Relaxed structures: I41/amd Zr9S2(101) on P63/mmc Mg(0001)

2 cells of Zr9S2(101) on 24 of Mg(0001), with [010] along [11-20]; the film is strained by +1.1% and −3.7% in the plane and +1.2% along its normal. The learned potential PET-MAD placed the film on the substrate, for up to three pairs of terminations. DFT then relaxed up to 6 Å on each side of the interface, with the rest of the substrate held and the rest of the film rigid, and the same atoms of each slab alone.

The interface (120 Mg, 32 S and 144 Zr atoms), relaxed in r2SCAN+rVV10:
296
Lattice="-9.4253 0 0 0 -21.7667 0 0 0 43.2" pbc="T T F"
Mg -7.854 -20.859 6.931
Mg -4.713 -20.859 6.931
Mg -1.571 -20.859 6.931
Mg -6.283 -18.139 6.931
Mg -3.142 -18.139 6.931
Mg 0 -18.139 6.931
Mg -7.854 -15.418 6.931
Mg -4.713 -15.418 6.931
Mg -1.571 -15.418 6.931
Mg -6.283 -12.697 6.931
Mg -3.142 -12.697 6.931
Mg 0 -12.697 6.931
Mg -7.854 -9.976 6.931
Mg -4.713 -9.976 6.931
Mg -1.571 -9.976 6.931
Mg -6.283 -7.255 6.931
Mg -3.142 -7.255 6.931
Mg 0 -7.255 6.931
Mg -7.854 -4.534 6.931
Mg -4.713 -4.534 6.931
Mg -1.571 -4.534 6.931
Mg -6.283 -1.814 6.931
Mg -3.142 -1.814 6.931
Mg 0 -1.814 6.931
Mg -9.424 -19.954 9.547
Mg -6.282 -19.954 9.547
Mg -3.14 -19.954 9.547
Mg -7.853 -17.233 9.547
Mg -4.711 -17.233 9.547
Mg -1.57 -17.233 9.547
Mg -9.424 -14.512 9.547
Mg -6.282 -14.512 9.547
Mg -3.14 -14.512 9.547
Mg -7.853 -11.791 9.547
Mg -4.711 -11.791 9.547
Mg -1.57 -11.791 9.547
Mg -9.424 -9.07 9.547
Mg -6.282 -9.07 9.547
Mg -3.14 -9.07 9.547
Mg -7.853 -6.35 9.547
Mg -4.711 -6.35 9.547
Mg -1.57 -6.35 9.547
Mg -9.424 -3.629 9.547
Mg -6.282 -3.629 9.547
Mg -3.14 -3.629 9.547
Mg -7.853 -0.908 9.547
Mg -4.711 -0.908 9.547
Mg -1.57 -0.908 9.547
Mg -7.854 -20.86 12.144
Mg -4.713 -20.86 12.144
Mg -1.571 -20.86 12.144
Mg -6.284 -18.139 12.144
Mg -3.142 -18.139 12.144
Mg 0 -18.139 12.144
Mg -7.854 -15.418 12.144
Mg -4.713 -15.418 12.144
Mg -1.571 -15.418 12.144
Mg -6.284 -12.697 12.144
Mg -3.142 -12.697 12.144
Mg 0 -12.697 12.144
Mg -7.854 -9.976 12.144
Mg -4.713 -9.976 12.144
Mg -1.571 -9.976 12.144
Mg -6.284 -7.256 12.144
Mg -3.142 -7.256 12.144
Mg 0 -7.256 12.144
Mg -7.854 -4.535 12.144
Mg -4.713 -4.535 12.144
Mg -1.571 -4.535 12.144
Mg -6.284 -1.814 12.144
Mg -3.142 -1.814 12.144
Mg 0 -1.814 12.144
Mg -9.415 -14.577 14.59
Mg -3.153 -3.697 14.589
Mg -7.893 -17.323 14.661
Mg -3.106 -14.522 14.678
Mg -6.228 -14.448 14.676
Mg -7.809 -11.752 14.653
Mg -1.526 -11.75 14.684
Mg -4.712 -11.733 14.708
Mg -4.674 -6.438 14.661
Mg -6.336 -3.567 14.681
Mg -0.035 -3.638 14.683
Mg -7.856 -0.85 14.716
Mg -4.758 -0.869 14.654
Mg -1.613 -0.869 14.686
Mg -6.307 -19.947 14.765
Mg -3.159 -19.922 14.754
Mg -1.604 -17.291 14.829
Mg -6.261 -9.064 14.759
Mg -9.408 -9.038 14.757
Mg -1.537 -6.409 14.82
Mg -4.768 -17.225 14.852
Mg -7.798 -6.341 14.85
Mg -9.41 -19.969 15.049
Mg -3.159 -9.086 15.062
Mg -7.7 -15.548 16.941
Mg -9.286 -12.859 16.989
Mg -4.867 -4.67 16.953
Mg -3.276 -1.981 16.983
Mg -3.091 -12.592 17.102
Mg -0.055 -1.715 17.122
Mg -1.51 -15.405 17.229
Mg -1.631 -4.535 17.221
Mg -4.76 -20.87 17.263
Mg -4.586 -15.31 17.328
Mg -7.801 -9.985 17.264
Mg -7.98 -4.43 17.335
Mg -1.729 -20.967 17.436
Mg -6.219 -12.61 17.44
Mg -1.406 -10.088 17.445
Mg -6.342 -1.732 17.442
Mg -6.525 -18.216 17.491
Mg -6.034 -7.345 17.475
Mg -3.403 -18.062 17.778
Mg -9.16 -7.185 17.762
Mg -0.179 -17.929 18.282
Mg -2.959 -7.04 18.31
Mg -8.114 -20.962 18.403
Mg -4.435 -10.08 18.408
Zr -8.721 -14.867 19.589
Zr -3.808 -3.977 19.588
S -1.391 -13.426 19.711
Zr -8.662 -11.783 19.727
S -1.71 -2.541 19.711
Zr -3.867 -0.896 19.725
S -6.584 -13.444 19.825
S -5.946 -2.56 19.825
Zr -3.986 -13.493 19.853
Zr -8.543 -2.606 19.866
Zr -5.423 -19.809 20.058
Zr -2.384 -19.812 20.119
Zr -7.108 -8.928 20.058
Zr -0.72 -8.93 20.12
Zr -5.786 -15.986 20.221
Zr -6.741 -5.105 20.213
Zr -2.23 -15.995 20.266
Zr -0.874 -5.111 20.259
Zr -2.236 -11.236 21.005
Zr -0.87 -0.348 21.003
Zr -8.613 -19.547 21.13
Zr -5.664 -11.265 21.096
Zr -3.918 -8.671 21.139
Zr -6.864 -0.377 21.091
S -6.489 -17.978 21.547
S -6.041 -7.097 21.546
S -1.36 -17.959 21.575
S -1.743 -7.076 21.573
Zr -8.653 -16.532 22.004
Zr -3.875 -5.647 21.997
Zr -3.923 -18.052 22.189
Zr -0.778 -13.72 22.237
Zr -8.606 -7.166 22.189
Zr -2.325 -2.836 22.236
Zr -3.893 -21.357 22.315
Zr -7.142 -13.739 22.299
Zr -8.637 -10.475 22.315
Zr -5.388 -2.855 22.297
Zr -3.952 -14.501 22.599
Zr -8.579 -3.624 22.604
Zr -6.325 -19.753 23.343
Zr -1.489 -19.758 23.348
Zr -6.207 -8.87 23.344
Zr -1.613 -8.875 23.348
S -1.368 -11.456 23.605
S -6.471 -11.446 23.643
S -6.059 -0.562 23.64
S -1.736 -0.573 23.605
Zr -6.028 -16.477 23.713
Zr -1.827 -16.472 23.723
Zr -6.499 -5.593 23.711
Zr -1.281 -5.592 23.725
Zr -3.913 -10.946 23.904
Zr -8.618 -0.065 23.901
Zr -8.621 -18.789 24.86
Zr -8.622 -15.03 24.88
Zr -2.196 -13.522 24.948
Zr -3.908 -7.905 24.86
Zr -3.909 -4.146 24.88
Zr -6.908 -2.638 24.948
Zr -3.909 -19.144 25.039
Zr -5.624 -13.525 24.951
Zr -8.621 -12.013 25.023
Zr -8.621 -8.26 25.039
Zr -0.912 -2.642 24.951
Zr -3.908 -1.129 25.023
Zr -3.909 -16.131 25.909
Zr -8.622 -5.248 25.909
Zr -6.464 -21.398 26.191
Zr -1.356 -21.398 26.192
Zr -6.069 -10.514 26.192
Zr -1.751 -10.515 26.191
S -6.47 -15.59 26.258
S -1.349 -15.587 26.255
S -6.062 -4.703 26.255
S -1.757 -4.707 26.258
Zr -6.267 -18.156 26.545
Zr -1.551 -18.154 26.54
Zr -6.264 -7.27 26.54
Zr -1.554 -7.273 26.545
Zr -3.911 -12.527 27.221
Zr -8.623 -1.644 27.221
Zr -8.622 -16.479 27.625
Zr -7.222 -13.292 27.612
Zr -0.597 -13.293 27.611
Zr -3.909 -5.596 27.625
Zr -5.309 -2.41 27.611
Zr -2.509 -2.408 27.612
Zr -8.622 -19.854 27.814
Zr -3.909 -8.97 27.814
Zr -3.908 -21.333 28.095
Zr -8.62 -10.45 28.095
S -6.061 -19.893 28.455
S -1.756 -19.891 28.454
Zr -3.908 -18.264 28.536
S -6.468 -9.008 28.454
S -1.349 -9.01 28.455
Zr -8.621 -7.381 28.536
Zr -2.308 -15.518 28.745
Zr -7.02 -4.635 28.745
Zr -5.513 -15.521 28.752
Zr -0.8 -4.638 28.752
Zr -5.626 -11.278 29.365
Zr -2.193 -11.276 29.361
Zr -6.905 -0.393 29.361
Zr -0.914 -0.395 29.365
Zr -7.02 -17.919 29.975
Zr -0.802 -17.915 29.975
Zr -5.515 -7.031 29.975
Zr -2.307 -7.036 29.975
Zr -8.622 -15.174 30.188
Zr -3.91 -4.29 30.188
S -6.471 -13.546 30.271
S -1.349 -13.546 30.268
S -6.062 -2.663 30.268
S -1.758 -2.663 30.271
Zr -8.622 -12.104 30.625
Zr -3.909 -1.221 30.625
Zr -3.909 -13.585 30.912
Zr -8.622 -2.701 30.912
Zr -5.336 -20.194 31.104
Zr -2.489 -20.192 31.103
Zr -3.907 -16.918 31.115
Zr -7.202 -9.309 31.103
Zr -0.623 -9.311 31.104
Zr -8.62 -6.035 31.115
Zr -8.624 -20.963 31.563
Zr -3.911 -10.08 31.563
Zr -6.366 -15.257 32.237
Zr -1.452 -15.253 32.242
Zr -6.165 -4.369 32.242
Zr -1.654 -4.374 32.237
S -6.029 -17.864 32.408
S -1.789 -17.859 32.41
S -6.502 -6.976 32.41
S -1.316 -6.981 32.408
Zr -6.009 -12.063 32.53
Zr -1.812 -12.064 32.532
Zr -6.525 -1.18 32.532
Zr -1.296 -1.179 32.53
Zr -8.62 -17.455 32.775
Zr -3.908 -6.572 32.775
Zr -3.911 -21.54 33.629
Zr -8.624 -10.656 33.629
Zr -6.91 -19.909 33.844
Zr -0.916 -19.91 33.841
Zr -3.908 -18.632 33.772
Zr -5.629 -9.026 33.841
Zr -2.197 -9.025 33.844
Zr -8.62 -7.749 33.772
Zr -3.909 -14.59 33.877
Zr -8.622 -3.706 33.877
Zr -8.619 -14.918 34.383
Zr -3.906 -4.034 34.383
Zr -3.91 -11.558 34.778
Zr -8.623 -0.675 34.778
Zr -6.137 -16.942 34.885
Zr -1.676 -16.941 34.889
Zr -6.389 -6.058 34.889
Zr -1.425 -6.059 34.885
S -6.489 -11.223 35.019
S -1.336 -11.22 35.022
S -6.049 -0.336 35.022
S -1.777 -0.339 35.019
Zr -1.657 -13.75 35.324
Zr -6.166 -13.75 35.33
Zr -6.37 -2.867 35.324
Zr -1.453 -2.866 35.33
Zr -8.62 -18.029 35.763
Zr -3.908 -7.146 35.763
Zr -5.289 -19.933 36.211
Zr -2.526 -19.936 36.209
Zr -7.238 -9.053 36.209
Zr -0.576 -9.05 36.211
Zr -8.626 -11.961 36.285
Zr -3.914 -1.078 36.285

The strained slab of I41/amd Zr9S2(101) alone (32 S and 144 Zr atoms), relaxed in r2SCAN+rVV10:
176
Lattice="-9.4253 0 0 0 -21.7667 0 0 0 30.24" pbc="T T F"
Zr -8.62 -14.871 6.808
S -6.505 -13.44 6.754
S -1.31 -13.441 6.754
Zr -3.907 -3.987 6.808
S -6.023 -2.558 6.754
S -1.792 -2.557 6.754
Zr -3.907 -13.403 7.048
Zr -8.62 -11.792 6.966
Zr -8.62 -2.52 7.048
Zr -3.908 -0.908 6.965
Zr -5.435 -19.868 7.266
Zr -2.38 -19.868 7.266
Zr -7.093 -8.985 7.266
Zr -0.722 -8.985 7.266
Zr -5.641 -15.854 7.627
Zr -2.173 -15.855 7.627
Zr -6.886 -4.971 7.627
Zr -0.928 -4.971 7.627
Zr -5.659 -11.275 8.287
Zr -2.156 -11.276 8.287
Zr -6.868 -0.392 8.287
Zr -0.947 -0.392 8.287
Zr -8.62 -19.644 8.364
Zr -3.908 -8.761 8.364
S -6.458 -17.967 8.718
S -1.356 -17.967 8.719
S -6.069 -7.084 8.719
S -1.746 -7.084 8.718
Zr -8.62 -16.532 9.16
Zr -3.907 -5.648 9.16
Zr -3.907 -18.063 9.37
Zr -7.1 -13.726 9.406
Zr -0.714 -13.725 9.406
Zr -8.62 -7.179 9.371
Zr -5.426 -2.842 9.406
Zr -2.388 -2.843 9.406
Zr -3.907 -21.33 9.515
Zr -8.62 -10.446 9.515
Zr -3.908 -14.461 9.787
Zr -8.62 -3.578 9.787
Zr -6.336 -19.738 10.531
Zr -1.479 -19.738 10.531
Zr -6.191 -8.855 10.531
Zr -1.623 -8.855 10.531
S -6.465 -11.444 10.828
S -1.348 -11.442 10.827
S -6.061 -0.559 10.827
S -1.753 -0.56 10.828
Zr -6 -16.468 10.916
Zr -1.815 -16.466 10.915
Zr -6.527 -5.583 10.915
Zr -1.288 -5.584 10.916
Zr -3.908 -10.948 11.083
Zr -8.62 -0.065 11.083
Zr -8.619 -18.779 12.055
Zr -8.62 -15.02 12.075
Zr -5.623 -13.516 12.146
Zr -2.194 -13.512 12.143
Zr -3.906 -7.895 12.055
Zr -3.907 -4.136 12.075
Zr -6.907 -2.629 12.143
Zr -0.91 -2.632 12.146
Zr -3.907 -19.134 12.234
Zr -8.619 -12.003 12.218
Zr -8.62 -8.251 12.234
Zr -3.906 -1.119 12.218
Zr -3.907 -16.121 13.104
Zr -8.62 -5.238 13.104
Zr -6.462 -21.388 13.386
Zr -1.354 -21.388 13.388
Zr -6.067 -10.505 13.388
Zr -1.749 -10.505 13.386
S -6.468 -15.58 13.453
S -1.347 -15.577 13.45
S -6.06 -4.694 13.45
S -1.756 -4.697 13.453
Zr -6.265 -18.146 13.741
Zr -1.55 -18.144 13.736
Zr -6.262 -7.261 13.736
Zr -1.552 -7.263 13.741
Zr -3.909 -12.517 14.416
Zr -8.622 -1.634 14.416
Zr -8.62 -16.469 14.82
Zr -7.22 -13.282 14.808
Zr -0.595 -13.283 14.806
Zr -3.908 -5.586 14.82
Zr -5.308 -2.4 14.806
Zr -2.508 -2.398 14.808
Zr -8.62 -19.844 15.01
Zr -3.907 -8.961 15.01
Zr -3.906 -21.323 15.291
Zr -8.619 -10.44 15.291
S -1.754 -19.881 15.649
S -6.467 -8.998 15.649
S -6.06 -19.883 15.651
Zr -3.906 -18.254 15.731
S -1.347 -9 15.651
Zr -8.619 -7.371 15.731
Zr -5.511 -15.511 15.948
Zr -2.306 -15.508 15.941
Zr -7.019 -4.625 15.941
Zr -0.799 -4.628 15.948
Zr -5.625 -11.268 16.561
Zr -2.191 -11.267 16.556
Zr -6.904 -0.383 16.556
Zr -0.912 -0.385 16.561
Zr -7.018 -17.91 17.17
Zr -0.8 -17.905 17.17
Zr -5.513 -7.022 17.17
Zr -2.306 -7.026 17.17
Zr -8.621 -15.164 17.383
Zr -3.908 -4.28 17.383
S -6.469 -13.537 17.466
S -1.347 -13.537 17.464
S -6.06 -2.653 17.464
S -1.756 -2.653 17.466
Zr -8.62 -12.095 17.821
Zr -3.908 -1.211 17.821
Zr -3.907 -13.575 18.108
Zr -8.62 -2.692 18.108
Zr -5.334 -20.184 18.299
Zr -2.488 -20.183 18.299
Zr -3.905 -16.909 18.31
Zr -7.2 -9.299 18.299
Zr -0.621 -9.301 18.299
Zr -8.618 -6.025 18.31
Zr -8.622 -20.953 18.758
Zr -3.909 -10.07 18.758
Zr -6.365 -15.248 19.433
Zr -1.451 -15.243 19.437
Zr -6.163 -4.359 19.437
Zr -1.652 -4.364 19.433
S -6.027 -17.854 19.603
S -1.788 -17.849 19.605
S -6.5 -6.966 19.605
S -1.314 -6.971 19.603
Zr -6.007 -12.053 19.726
Zr -1.811 -12.054 19.728
Zr -6.523 -1.17 19.728
Zr -1.295 -1.169 19.726
Zr -8.619 -17.446 19.97
Zr -3.906 -6.562 19.97
Zr -3.909 -21.53 20.825
Zr -8.622 -10.646 20.825
Zr -6.908 -19.899 21.04
Zr -0.915 -19.9 21.036
Zr -3.906 -18.623 20.968
Zr -5.627 -9.017 21.036
Zr -2.196 -9.016 21.04
Zr -8.618 -7.739 20.968
Zr -3.908 -14.58 21.072
Zr -8.62 -3.697 21.072
Zr -8.617 -14.908 21.578
Zr -3.905 -4.025 21.578
Zr -3.909 -11.548 21.973
Zr -8.621 -0.665 21.973
Zr -6.136 -16.932 22.08
Zr -1.674 -16.931 22.084
Zr -6.387 -6.048 22.084
Zr -1.423 -6.049 22.08
S -6.488 -11.213 22.214
S -1.334 -11.21 22.218
S -6.047 -0.326 22.218
S -1.775 -0.33 22.214
Zr -6.164 -13.74 22.526
Zr -1.656 -13.741 22.52
Zr -6.368 -2.857 22.52
Zr -1.451 -2.857 22.526
Zr -8.618 -18.019 22.958
Zr -3.906 -7.136 22.958
Zr -5.287 -19.923 23.407
Zr -2.524 -19.926 23.405
Zr -7.236 -9.043 23.405
Zr -0.575 -9.04 23.407
Zr -8.624 -11.952 23.481
Zr -3.912 -1.068 23.481

The interface (120 Mg, 32 S and 144 Zr atoms), relaxed in r2SCAN+rVV10:
296
Lattice="-9.4253 0 0 0 -21.7667 0 0 0 43.2" pbc="T T F"
Mg -7.854 -20.859 6.968
Mg -4.713 -20.859 6.968
Mg -1.571 -20.859 6.968
Mg -6.283 -18.139 6.968
Mg -3.142 -18.139 6.968
Mg 0 -18.139 6.968
Mg -7.854 -15.418 6.968
Mg -4.713 -15.418 6.968
Mg -1.571 -15.418 6.968
Mg -6.283 -12.697 6.968
Mg -3.142 -12.697 6.968
Mg 0 -12.697 6.968
Mg -7.854 -9.976 6.968
Mg -4.713 -9.976 6.968
Mg -1.571 -9.976 6.968
Mg -6.283 -7.255 6.968
Mg -3.142 -7.255 6.968
Mg 0 -7.255 6.968
Mg -7.854 -4.534 6.968
Mg -4.713 -4.534 6.968
Mg -1.571 -4.534 6.968
Mg -6.283 -1.814 6.968
Mg -3.142 -1.814 6.968
Mg 0 -1.814 6.968
Mg -9.424 -19.954 9.585
Mg -6.282 -19.954 9.585
Mg -3.14 -19.954 9.585
Mg -7.853 -17.233 9.585
Mg -4.711 -17.233 9.585
Mg -1.57 -17.233 9.585
Mg -9.424 -14.512 9.585
Mg -6.282 -14.512 9.585
Mg -3.14 -14.512 9.585
Mg -7.853 -11.791 9.585
Mg -4.711 -11.791 9.585
Mg -1.57 -11.791 9.585
Mg -9.424 -9.07 9.585
Mg -6.282 -9.07 9.585
Mg -3.14 -9.07 9.585
Mg -7.853 -6.35 9.585
Mg -4.711 -6.35 9.585
Mg -1.57 -6.35 9.585
Mg -9.424 -3.629 9.585
Mg -6.282 -3.629 9.585
Mg -3.14 -3.629 9.585
Mg -7.853 -0.908 9.585
Mg -4.711 -0.908 9.585
Mg -1.57 -0.908 9.585
Mg -7.854 -20.86 12.182
Mg -4.713 -20.86 12.182
Mg -1.571 -20.86 12.182
Mg -6.284 -18.139 12.182
Mg -3.142 -18.139 12.182
Mg 0 -18.139 12.182
Mg -7.854 -15.418 12.182
Mg -4.713 -15.418 12.182
Mg -1.571 -15.418 12.182
Mg -6.284 -12.697 12.182
Mg -3.142 -12.697 12.182
Mg 0 -12.697 12.182
Mg -7.854 -9.976 12.182
Mg -4.713 -9.976 12.182
Mg -1.571 -9.976 12.182
Mg -6.284 -7.256 12.182
Mg -3.142 -7.256 12.182
Mg 0 -7.256 12.182
Mg -7.854 -4.535 12.182
Mg -4.713 -4.535 12.182
Mg -1.571 -4.535 12.182
Mg -6.284 -1.814 12.182
Mg -3.142 -1.814 12.182
Mg 0 -1.814 12.182
Mg -6.292 -14.542 14.609
Mg -3.135 -3.659 14.609
Mg -7.813 -17.321 14.695
Mg -3.192 -14.49 14.706
Mg -0.046 -14.446 14.666
Mg -4.722 -11.76 14.722
Mg -7.895 -11.749 14.683
Mg -1.613 -6.437 14.694
Mg -9.38 -3.562 14.666
Mg -6.234 -3.607 14.706
Mg -4.703 -0.877 14.721
Mg -1.531 -0.866 14.684
Mg -9.394 -19.987 14.829
Mg -3.154 -19.932 14.765
Mg -4.683 -17.279 14.82
Mg -1.525 -17.239 14.822
Mg -0.032 -9.103 14.829
Mg -6.272 -9.048 14.765
Mg -7.9 -6.355 14.822
Mg -4.743 -6.395 14.821
Mg -6.29 -19.953 15.006
Mg -3.136 -9.069 15.008
Mg -1.667 -11.782 15.112
Mg -7.758 -0.899 15.114
Mg -7.954 -15.524 16.933
Mg -1.474 -4.64 16.933
Mg -6.274 -12.832 17.019
Mg -3.154 -1.948 17.018
Mg -4.765 -15.415 17.177
Mg -1.63 -15.304 17.186
Mg -4.662 -4.531 17.177
Mg -7.797 -4.42 17.186
Mg -1.675 -20.813 17.255
Mg -7.753 -9.929 17.255
Mg -9.233 -12.669 17.414
Mg -0.195 -1.785 17.414
Mg -4.799 -21.11 17.508
Mg -9.242 -18.122 17.455
Mg -4.629 -10.226 17.508
Mg -0.185 -7.238 17.454
Mg -2.92 -17.981 17.676
Mg -6.507 -7.097 17.676
Mg -6.115 -17.973 18.048
Mg -3.312 -7.088 18.05
Mg -7.84 -20.892 18.204
Mg -1.588 -10.009 18.205
Mg -2.36 -13.184 19.168
Mg -7.07 -2.301 19.169
Zr -6.966 -14.711 19.541
Zr -2.464 -3.827 19.542
S -4.874 -13.261 19.739
Zr -6.99 -11.653 19.702
S -4.556 -2.377 19.74
Zr -2.44 -0.769 19.702
S -9.058 -13.268 19.853
S -0.371 -2.384 19.853
Zr -3.928 -19.681 20.035
Zr -0.863 -19.679 19.991
Zr -8.567 -8.796 19.991
Zr -5.501 -8.798 20.035
Zr -3.999 -15.774 20.192
Zr -0.556 -15.71 20.169
Zr -5.431 -4.89 20.193
Zr -8.874 -4.827 20.168
Zr -7.103 -19.406 20.968
Zr -3.955 -11.154 21.022
Zr -2.326 -8.524 20.971
Zr -5.475 -0.269 21.023
Zr -0.68 -11.193 21.052
Zr -8.75 -0.309 21.051
S -9.221 -17.772 21.405
S -4.922 -17.772 21.45
S -4.507 -6.89 21.45
S -0.209 -6.888 21.404
Zr -7.054 -16.408 21.961
Zr -2.375 -5.525 21.96
Zr -2.357 -17.87 22.068
Zr -7.072 -6.987 22.067
Zr -5.557 -13.547 22.241
Zr -7.05 -10.278 22.25
Zr -3.873 -2.663 22.241
Zr -2.379 -21.161 22.25
Zr -8.483 -13.561 22.3
Zr -0.946 -2.678 22.3
Zr -2.332 -14.263 22.416
Zr -7.098 -3.379 22.415
Zr -9.344 -19.524 23.239
Zr -0.086 -8.641 23.239
Zr -4.809 -19.535 23.26
Zr -4.622 -8.652 23.261
S -4.901 -11.232 23.543
S -4.529 -0.347 23.542
Zr -4.408 -16.257 23.618
Zr -0.287 -16.247 23.599
S -9.22 -11.217 23.559
Zr -9.143 -5.365 23.601
Zr -5.022 -5.372 23.616
S -0.209 -0.335 23.559
Zr -7.078 -21.601 23.886
Zr -2.353 -10.717 23.886
Zr -7.074 -18.529 24.813
Zr -7.064 -14.835 24.782
Zr -2.355 -7.646 24.812
Zr -2.366 -3.952 24.782
Zr -4.074 -13.313 24.866
Zr -0.645 -13.31 24.863
Zr -7.071 -11.801 24.938
Zr -8.787 -2.43 24.866
Zr -5.358 -2.426 24.863
Zr -2.358 -0.917 24.938
Zr -2.359 -18.932 24.954
Zr -7.071 -8.048 24.954
Zr -2.359 -15.919 25.824
Zr -7.071 -5.036 25.824
Zr -9.231 -21.186 26.107
Zr -4.914 -21.186 26.106
Zr -4.519 -10.302 26.107
Zr -0.201 -10.303 26.106
S -9.224 -15.375 26.17
S -4.92 -15.378 26.173
S -4.511 -4.491 26.17
S -0.207 -4.495 26.173
Zr -4.717 -17.944 26.46
Zr -0.001 -17.942 26.455
Zr -4.714 -7.058 26.455
Zr -0.004 -7.061 26.46
Zr -2.361 -12.315 27.136
Zr -7.073 -1.432 27.136
Zr -7.072 -16.267 27.54
Zr -8.472 -13.081 27.526
Zr -5.672 -13.08 27.527
Zr -2.359 -5.383 27.54
Zr -3.759 -2.197 27.526
Zr -0.959 -2.196 27.527
Zr -7.072 -19.642 27.729
Zr -2.359 -8.758 27.729
Zr -2.358 -21.121 28.01
Zr -7.07 -10.238 28.01
S -4.511 -19.681 28.37
S -0.206 -19.679 28.369
S -9.224 -8.798 28.37
S -4.918 -8.796 28.369
Zr -2.358 -18.052 28.451
Zr -7.071 -7.169 28.451
Zr -3.963 -15.309 28.667
Zr -0.758 -15.306 28.66
Zr -8.675 -4.425 28.667
Zr -5.47 -4.423 28.66
Zr -4.076 -11.066 29.28
Zr -0.643 -11.064 29.276
Zr -8.789 -0.183 29.28
Zr -5.355 -0.181 29.276
Zr -8.677 -17.703 29.89
Zr -5.47 -17.707 29.89
Zr -3.964 -6.819 29.89
Zr -0.757 -6.824 29.89
Zr -7.072 -14.961 30.103
Zr -2.359 -4.078 30.103
S -9.224 -13.334 30.183
S -4.92 -13.334 30.186
S -4.511 -2.451 30.183
S -0.208 -2.451 30.186
Zr -7.072 -11.892 30.541
Zr -2.359 -1.009 30.541
Zr -2.359 -13.372 30.827
Zr -7.072 -2.489 30.827
Zr -3.759 -19.932 31.028
Zr -0.958 -19.935 31.028
Zr -2.358 -16.746 31.016
Zr -5.67 -9.052 31.028
Zr -8.471 -9.049 31.028
Zr -7.071 -5.863 31.016
Zr -7.074 -20.808 31.515
Zr -2.361 -9.924 31.515
Zr -4.715 -15.087 32.067
Zr -0.006 -15.08 32.074
Zr -4.719 -4.197 32.074
Zr -0.002 -4.203 32.067
S -4.508 -17.653 32.353
S -0.21 -17.647 32.355
S -9.221 -6.77 32.353
S -4.923 -6.764 32.355
Zr -4.492 -11.875 32.476
Zr -0.23 -11.871 32.476
Zr -9.205 -0.991 32.476
Zr -4.943 -0.988 32.476
Zr -7.072 -17.128 32.807
Zr -2.359 -6.244 32.807
Zr -2.36 -21.281 33.56
Zr -7.069 -14.061 33.551
Zr -7.072 -10.397 33.56
Zr -2.356 -3.177 33.551
Zr -8.819 -19.702 33.748
Zr -5.33 -19.702 33.749
Zr -2.357 -18.348 33.709
Zr -4.107 -8.819 33.748
Zr -0.617 -8.819 33.749
Zr -7.07 -7.464 33.709
Zr -2.366 -14.355 33.787
Zr -7.079 -3.472 33.787
Zr -2.361 -11.291 34.666
Zr -7.074 -0.407 34.666
Zr -4.712 -16.652 34.865
Zr -0.002 -16.652 34.873
Zr -4.715 -5.769 34.873
Zr 0 -5.769 34.865
S -9.229 -10.996 34.989
S -4.919 -10.999 34.986
S -4.517 -0.112 34.989
S -0.207 -0.116 34.986
Zr -4.646 -13.586 35.302
Zr -0.072 -13.589 35.279
Zr -9.359 -2.703 35.302
Zr -4.785 -2.706 35.279
Zr -7.071 -18.329 35.766
Zr -2.359 -7.445 35.766
Zr -3.697 -19.69 36.14
Zr -1.014 -19.693 36.139
Zr -7.073 -11.945 36.087
Zr -8.409 -8.807 36.14
Zr -5.726 -8.81 36.139
Zr -2.36 -1.061 36.087
Zr -7.071 -15.305 36.246
Zr -2.358 -4.421 36.246
